Relaxed structures from a DFT study of these cases:
- bulk wurtzite Ga0.67Sc0.33N; ordered alloy with zigzag chains of the rarer cation, stress-free
- bulk rock-salt TaN; stress-free
- a shorted capacitor of wurtzite Ga0.67Sc0.33N (0001) between Ta-ended TaN(111) electrodes; 8 cation planes thick, ordered alloy with zigzag chains of the rarer cation, rock-salt TaN strained to fit the film, single domain

They can include metastable forms, forms that only their symmetry keeps from distorting, and reference structures, such as a clean host or a free molecule. Many lattices were held, and may come from another functional. Learned potentials proposed many of the starting structures, and made any amorphous part.

A periodic stack of film and electrode (16 Ga, 33 N, 8 Sc and 12 Ta atoms), relaxed in r2SCAN+rVV10 with its third lattice vector free:
69
Lattice="5.7246 0 0 -2.8623 4.9581 0 0.004 -2.1628 30.1153" pbc="T T T"
Sc 5.552 0.02 0.045
N 2.982 1.835 1.837
N 0.113 3.158 1.921
N 5.601 0.013 2.157
Sc 1.983 0.022 2.301
Ga -0.968 1.719 2.597
Ga 1.911 3.257 2.595
N 2.047 0.012 4.494
N -1.022 1.785 4.518
N 1.852 3.185 4.517
Sc 0 0.008 4.954
Ga 2.871 1.662 5.128
Ga 0.011 3.311 5.112
N -0.061 0.009 7.103
N 2.936 1.745 7.079
N 0.076 3.23 7.067
Sc 1.948 0.006 7.658
Ga -0.931 1.673 7.657
Ga 1.928 3.306 7.659
N -0.99 1.737 9.621
N 1.87 3.245 9.627
N 1.98 0.01 9.794
Ga 2.889 1.703 10.232
Ga 0.023 3.275 10.242
Sc -0.042 0.014 10.308
N 2.972 1.778 12.175
N 0.101 3.209 12.189
N -0.038 0.023 12.487
Sc 2.053 0.021 12.805
Ga -0.958 1.743 12.878
Ga 1.918 3.246 12.851
N -1.069 1.804 14.824
N 1.821 3.19 14.77
N 2.059 0.018 14.927
Sc -0.03 0.02 15.151
Ga 0 3.283 15.51
Ga 2.84 1.735 15.58
Ga 0.958 2.232 17.61
Ga -0.319 -0.38 17.837
Sc 2.494 -0.193 18.115
N 0.683 -0.533 19.543
N 3.344 1.192 19.526
N 0.43 2.823 19.495
Ta -1.408 2.681 20.42
Ta 4.359 -0.481 20.503
Ta 1.51 1.154 20.731
N 2.512 -0.64 21.682
N -0.532 1.221 21.786
N 2.483 2.963 21.78
Ta 0.563 -0.35 22.939
Ta 3.248 1.159 22.908
Ta 0.585 2.823 22.933
N 4.412 -0.408 24.04
N -1.486 2.695 24.199
N 1.413 1.405 24.273
Ta 2.43 -0.432 25.013
Ta -0.271 1.403 25.688
Ta 2.595 2.683 25.776
N 3.384 -1.708 26.333
N 0.684 -0.462 26.399
N 3.339 0.845 26.385
Ta 4.514 -0.394 27.738
N -0.227 1.377 27.784
Ta 1.749 -1.849 27.895
Ta 1.75 0.896 27.858
N 2.586 2.751 27.978
Ga 2.98 -0.366 29.994
N -0.996 2.764 29.968
Ga 0.123 1.048 30.089
